Relaxed crystal structures

CsAsF6 (R-3m), relaxed in PBE:
{"group": "R-3m", "cell": {"a": 8.077, "c": 8.169}, "sites": [["Cs", "3a", 0, 0, 0], ["As", "3b", 0, 0, 0.5], ["F", "18h", 0.1028, 0.8972, 0.6261]]}

CsAsF6 (P42/mmc), relaxed in PBE:
{"group": "P4_2/mmc", "cell": {"a": 7.034, "c": 12.519}, "sites": [["Cs", "2e", 0, 0, 0.25], ["As", "2c", 0, 0.5, 0], ["F", "8o", 0, 0.3209, 0.1006], ["F", "4m", 0.2481, 0.5, 0]]}

CsNbF6 (R3m), relaxed in PBE:
{"group": "R3m", "cell": {"a": 7.412, "c": 19.116}, "sites": [["Cs", "3a", 0, 0, 0.3128], ["Nb", "3a", 0, 0, 0.1043], ["F", "9b", 0.8804, 0.1196, 0.1639], ["F", "9b", 0.123, 0.877, 0.0467]]}

CsTaF6 (P63mc), relaxed in PBE:
{"group": "P6_3mc", "cell": {"a": 7.526, "c": 12.492}, "sites": [["Cs", "2b", "1/3", "2/3", 0.508], ["Ta", "2b", "1/3", "2/3", 0.1884], ["F", "6c", 0.2151, 0.7849, 0.2798], ["F", "6c", 0.4547, 0.5453, 0.1]]}
